Relaxed structures from a DFT study of interstitial N at the metastable form of the coincidence interface of Al-terminated θ-CuAl2(001) with N-terminated WC-type TaN(0001)

They can include metastable forms and reference structures, such as a clean host or a free molecule. Learned potentials proposed many of the starting structures, and made any amorphous part.

A slab (Al70Cu35N61Ta45), relaxed in r2SCAN with the first 48 atoms held:
211
Lattice="6.0007 6.0007 0 -12.0015 6.0007 0 0 0 35.68" pbc="T T F"
Ta 0.406 1.334 13.439
Ta 2.379 3.336 13.401
Ta -6.038 5.78 13.444
Ta -8.828 6.54 13.379
Ta -4.007 7.711 13.428
Ta -4.772 10.523 13.443
Ta -2.414 2.139 13.466
Ta -5.202 2.934 13.484
Ta -0.398 4.147 13.478
Ta -3.206 4.921 13.535
Ta 4.409 5.306 13.467
Ta 1.585 6.112 13.48
Ta -1.187 6.921 13.515
Ta -6.847 8.548 13.485
Ta -2.041 9.744 13.464
N 0.813 2.938 14.83
N -1.954 3.702 14.824
N -4.922 4.561 14.791
N -7.68 5.395 14.809
N 0.007 5.747 14.82
N -10.389 6.131 14.807
N -2.795 6.582 14.825
N -5.625 7.399 14.766
N 2.019 7.687 14.844
N -8.499 8.133 14.788
N -3.623 9.255 14.849
N -1.195 0.928 14.883
N 2.797 4.888 14.87
N -6.329 10.164 14.871
N -0.79 8.56 15.039
Al -6.528 4.344 15.823
Al -5.279 8.895 15.844
Al -0.747 2.615 15.869
Al 3.145 6.457 15.865
Al -8.827 6.557 15.943
Al -2.45 8.074 15.897
Al -5.905 11.74 15.856
Al 2.391 3.307 15.981
Cu -4.434 6.116 15.994
Al 0.831 8.003 16.276
Cu -2.296 4.646 16.617
Al 0.194 5.395 16.667
Al -6.345 6.666 17.546
Al -4.558 4.31 17.619
Cu -1.106 0.701 17.705
Cu -2.805 2.608 17.842
Cu -3.472 9.281 17.811
Cu -8.476 8.254 17.87
N -10.529 6.308 3.352
N -10.546 6.297 4.444
N -1.223 0.999 6.519
N 0.724 2.947 6.514
N -2.076 3.8 6.544
N -4.875 4.6 6.534
N 2.743 4.986 6.491
N -7.705 5.431 6.509
N -0.069 5.784 6.54
N -2.875 6.599 6.535
N -5.663 7.388 6.502
N 1.942 7.795 6.538
N -8.462 8.142 6.481
N -0.878 8.604 6.529
N -3.71 9.429 6.513
N -6.418 10.187 6.489
Ta 2.371 3.323 7.513
Ta 4.402 5.353 7.525
Ta -6.834 8.556 7.531
Ta -2.05 9.773 7.546
Ta -2.409 2.142 7.591
Ta -5.227 2.943 7.599
Ta -0.419 4.133 7.589
Ta -3.23 4.953 7.603
Ta -6.048 5.756 7.567
Ta 1.585 6.14 7.59
Ta -8.846 6.557 7.63
Ta -1.219 6.951 7.6
Ta -4.033 7.77 7.568
Ta -4.833 10.568 7.639
Ta 0.359 1.364 7.658
N 0.77 2.936 9.148
N 2.792 4.937 9.121
N -7.609 5.334 9.133
N -10.421 6.139 9.147
N -5.604 7.328 9.136
N -8.407 8.131 9.127
N -3.613 9.331 9.137
N -6.406 10.132 9.136
N -1.213 0.948 9.152
N -2.012 3.735 9.164
N -4.805 4.524 9.156
N -0.004 5.734 9.156
N -2.798 6.527 9.158
N 1.991 7.728 9.156
N -0.801 8.524 9.158
Ta 2.39 3.336 10.528
Ta 4.392 5.333 10.548
Ta -8.812 6.531 10.536
Ta -6.809 8.533 10.539
Ta 0.387 1.331 10.558
Ta -2.412 2.133 10.571
Ta -5.208 2.93 10.579
Ta -0.411 4.136 10.569
Ta -3.207 4.928 10.586
Ta -6.006 5.731 10.55
Ta 1.595 6.132 10.566
Ta -1.204 6.93 10.583
Ta -4.006 7.724 10.55
Ta -2.004 9.727 10.553
Ta -4.81 10.531 10.554
N -1.214 0.928 11.995
N 0.786 2.934 11.979
N -2.016 3.738 12.025
N -4.814 4.537 12.025
N 2.8 4.937 11.989
N -7.615 5.331 11.979
N -0.01 5.741 12.019
N -10.423 6.134 11.977
N -2.799 6.519 12.024
N -5.626 7.348 11.978
N 1.986 7.738 12.018
N -8.414 8.145 11.963
N -0.81 8.538 12.021
N -3.605 9.329 11.985
N -6.412 10.134 11.996
Cu 1.271 1.341 17.722
Cu 2.111 6.447 18.09
Cu -0.432 3.442 18.181
Cu -6.977 3.912 18.22
Cu -3.822 6.728 18.235
Cu -6.105 9.142 18.188
Al -8.836 5.575 18.511
Al 3.82 4.665 18.9
Al -2.374 4.768 19.241
Al -1.721 7.692 19.209
Al -5.537 11.481 19.315
Al 1.674 2.99 19.613
Al 0.251 5.697 19.554
Al -4.452 2.562 19.73
Al -1.52 1.545 19.813
Al -5.616 5.471 19.813
Al -7.354 7.47 19.893
Al -4.383 8.655 19.916
Cu 2.405 6.388 20.608
Cu -9.63 6.655 20.571
Cu -6.584 3.388 20.684
Cu -0.572 3.615 20.678
Cu -3.519 6.444 20.701
Cu -6.532 9.6 20.666
Al 4.495 5.577 21.81
Al 0.402 1.525 21.907
Al -7.651 5.466 21.87
Al -1.528 5.564 21.95
Al -8.69 8.625 21.94
Al -4.5 10.519 21.921
Al -2.677 2.567 21.966
Al -4.541 4.384 22.007
Al 1.395 4.518 21.985
Al -5.643 7.389 21.954
Al 0.372 7.428 21.974
Al -2.609 8.514 21.95
Cu -6.659 3.468 23.124
Cu -0.593 3.527 23.115
Cu -9.601 6.508 23.131
Cu -3.566 6.472 23.109
Cu 2.389 6.5 23.14
Cu -6.571 9.544 23.133
Al 3.323 4.411 23.989
Al -7.507 7.415 24.068
Al -4.598 8.505 24.149
Al -5.717 11.675 24.124
Al -1.626 1.569 24.167
Al -5.663 5.49 24.208
Al -2.681 4.413 24.268
Al 1.448 2.437 24.426
Al -4.627 2.48 24.36
Al -8.754 4.477 24.385
Al 0.376 5.457 24.391
Al -1.574 7.401 24.366
Cu -6.699 3.387 25.568
Cu -0.588 3.413 25.59
Cu -3.662 6.598 25.565
Al 2.629 6.349 25.864
Al -6.656 9.768 25.888
Cu -6.008 7.179 26.14
Cu -0.77 0.84 26.32
Cu 2.872 3.927 26.28
Cu 0.238 7.167 26.274
Cu -2.878 2.798 26.373
Al -4.737 4.565 26.515
Al -10.463 5.745 26.54
Al -1.752 5.365 26.605
Al -8.441 7.649 26.556
Al -4.085 9.014 26.674
Al -7.67 5.157 26.826
Cu 1.167 2.307 26.984
Cu 0.803 4.912 27.16
Cu -2.011 7.795 27.229
Al -0.875 3.266 28.182
Al 4.035 5.367 28.164
Al -3.937 6.605 28.168
Al -0.057 8.888 28.249
Al 1.976 7.12 28.415
Al -6.495 8.027 28.513
Al 0.221 0.87 28.791
Al 2.803 3.078 28.755
Al -3.487 3.873 28.757
Al -0.583 6.221 28.82
Al -5.121 10.326 28.892
Al -8.962 6.351 28.979
Al -2.536 9.633 28.977
Al -6.189 5.372 29.142

A slab (Al70Cu35N61Ta45), relaxed in r2SCAN with the first 48 atoms held:
211
Lattice="6.0007 6.0007 0 -12.0015 6.0007 0 0 0 35.68" pbc="T T F"
Ta 0.406 1.334 13.439
Ta 2.379 3.336 13.401
Ta -6.038 5.78 13.444
Ta -8.828 6.54 13.379
Ta -4.007 7.711 13.428
Ta -4.772 10.523 13.443
Ta -2.414 2.139 13.466
Ta -5.202 2.934 13.484
Ta -0.398 4.147 13.478
Ta -3.206 4.921 13.535
Ta 4.409 5.306 13.467
Ta 1.585 6.112 13.48
Ta -1.187 6.921 13.515
Ta -6.847 8.548 13.485
Ta -2.041 9.744 13.464
N 0.813 2.938 14.83
N -1.954 3.702 14.824
N -4.922 4.561 14.791
N -7.68 5.395 14.809
N 0.007 5.747 14.82
N -10.389 6.131 14.807
N -2.795 6.582 14.825
N -5.625 7.399 14.766
N 2.019 7.687 14.844
N -8.499 8.133 14.788
N -3.623 9.255 14.849
N -1.195 0.928 14.883
N 2.797 4.888 14.87
N -6.329 10.164 14.871
N -0.79 8.56 15.039
Al -6.528 4.344 15.823
Al -5.279 8.895 15.844
Al -0.747 2.615 15.869
Al 3.145 6.457 15.865
Al -8.827 6.557 15.943
Al -2.45 8.074 15.897
Al -5.905 11.74 15.856
Al 2.391 3.307 15.981
Cu -4.434 6.116 15.994
Al 0.831 8.003 16.276
Cu -2.296 4.646 16.617
Al 0.194 5.395 16.667
Al -6.345 6.666 17.546
Al -4.558 4.31 17.619
Cu -1.106 0.701 17.705
Cu -2.805 2.608 17.842
Cu -3.472 9.281 17.811
Cu -8.476 8.254 17.87
N -8.527 8.273 3.349
N -8.549 8.282 4.441
N -1.259 0.983 6.493
N 0.778 3.001 6.514
N -2.058 3.795 6.54
N -4.878 4.606 6.531
N 2.727 4.95 6.518
N -7.708 5.429 6.509
N -0.074 5.801 6.543
N -10.417 6.186 6.481
N -2.875 6.6 6.535
N -5.705 7.436 6.514
N 1.932 7.785 6.539
N -0.873 8.6 6.533
N -3.662 9.388 6.501
N -6.462 10.142 6.488
Ta 0.401 1.353 7.517
Ta 4.372 5.323 7.526
Ta -6.05 5.774 7.546
Ta -4.833 10.558 7.527
Ta -2.416 2.139 7.591
Ta -5.219 2.952 7.599
Ta -0.408 4.143 7.589
Ta -3.226 4.943 7.603
Ta 1.582 6.134 7.59
Ta -8.833 6.57 7.63
Ta -1.229 6.953 7.6
Ta -4.046 7.757 7.568
Ta -6.846 8.558 7.64
Ta -2.032 9.77 7.567
Ta 2.361 3.366 7.656
N -1.212 0.932 9.122
N 0.786 2.951 9.147
N -7.613 5.33 9.133
N -10.409 6.13 9.126
N -5.611 7.34 9.138
N -8.417 8.144 9.148
N -3.6 9.324 9.135
N -6.409 10.129 9.136
N -2.01 3.729 9.157
N -4.801 4.525 9.16
N 2.776 4.939 9.151
N -0.01 5.737 9.163
N -2.803 6.522 9.158
N 1.996 7.732 9.156
N -0.8 8.528 9.155
Ta 0.386 1.332 10.535
Ta 4.394 5.334 10.548
Ta -8.811 6.532 10.536
Ta -4.004 7.725 10.55
Ta -4.808 10.529 10.534
Ta -2.407 2.13 10.567
Ta -5.206 2.931 10.579
Ta 2.391 3.334 10.551
Ta -0.413 4.134 10.569
Ta -3.208 4.928 10.586
Ta -6.007 5.731 10.55
Ta 1.592 6.137 10.57
Ta -1.205 6.93 10.583
Ta -6.811 8.535 10.558
Ta -2.003 9.725 10.553
N -1.209 0.929 11.99
N 0.782 2.929 11.979
N -2.017 3.737 12.025
N -4.814 4.538 12.024
N 2.801 4.942 11.993
N -7.614 5.332 11.979
N -0.011 5.741 12.019
N -10.425 6.134 11.967
N -2.799 6.518 12.024
N -5.624 7.347 11.981
N 1.987 7.74 12.018
N -8.414 8.142 11.973
N -0.809 8.538 12.022
N -3.607 9.33 11.983
N -6.408 10.138 11.996
Cu 1.271 1.341 17.722
Cu 2.111 6.447 18.09
Cu -0.432 3.442 18.181
Cu -6.977 3.912 18.219
Cu -3.821 6.728 18.235
Cu -6.105 9.142 18.188
Al -8.836 5.575 18.511
Al 3.82 4.665 18.9
Al -2.374 4.768 19.241
Al -1.721 7.692 19.209
Al -5.537 11.481 19.315
Al 1.674 2.99 19.613
Al 0.251 5.697 19.554
Al -4.452 2.562 19.73
Al -1.52 1.545 19.813
Al -5.616 5.471 19.813
Al -7.354 7.47 19.893
Al -4.384 8.655 19.916
Cu 2.405 6.388 20.608
Cu -9.63 6.655 20.571
Cu -6.584 3.388 20.684
Cu -0.572 3.615 20.678
Cu -3.519 6.444 20.701
Cu -6.532 9.6 20.666
Al 4.495 5.577 21.809
Al 0.402 1.525 21.907
Al -7.651 5.466 21.87
Al -1.528 5.564 21.95
Al -8.69 8.625 21.94
Al -4.5 10.519 21.921
Al -2.677 2.567 21.966
Al -4.541 4.384 22.007
Al 1.395 4.518 21.985
Al -5.643 7.389 21.953
Al 0.372 7.428 21.974
Al -2.609 8.514 21.95
Cu -6.659 3.468 23.124
Cu -0.593 3.527 23.115
Cu -9.601 6.508 23.131
Cu -3.566 6.472 23.109
Cu 2.389 6.5 23.14
Cu -6.571 9.544 23.133
Al 3.323 4.411 23.989
Al -7.507 7.415 24.068
Al -4.598 8.505 24.149
Al -5.717 11.675 24.124
Al -1.626 1.569 24.167
Al -5.663 5.49 24.208
Al -2.681 4.413 24.268
Al 1.448 2.437 24.426
Al -4.627 2.48 24.359
Al -8.754 4.477 24.384
Al 0.376 5.457 24.391
Al -1.574 7.401 24.365
Cu -6.699 3.387 25.568
Cu -0.588 3.413 25.59
Cu -3.661 6.598 25.565
Al 2.629 6.349 25.864
Al -6.656 9.768 25.888
Cu -6.008 7.179 26.14
Cu -0.77 0.841 26.32
Cu 2.873 3.927 26.28
Cu 0.238 7.167 26.274
Cu -2.879 2.798 26.373
Al -4.737 4.565 26.515
Al -10.463 5.746 26.54
Al -1.752 5.365 26.605
Al -8.441 7.649 26.557
Al -4.084 9.014 26.673
Al -7.671 5.156 26.826
Cu 1.167 2.307 26.984
Cu 0.803 4.911 27.16
Cu -2.01 7.795 27.229
Al -0.875 3.266 28.182
Al 4.035 5.367 28.164
Al -3.937 6.605 28.168
Al -0.057 8.888 28.249
Al 1.976 7.12 28.414
Al -6.495 8.027 28.513
Al 0.221 0.87 28.791
Al 2.803 3.078 28.755
Al -3.487 3.874 28.757
Al -0.582 6.221 28.82
Al -5.121 10.326 28.892
Al -8.962 6.351 28.979
Al -2.536 9.632 28.977
Al -6.189 5.372 29.142
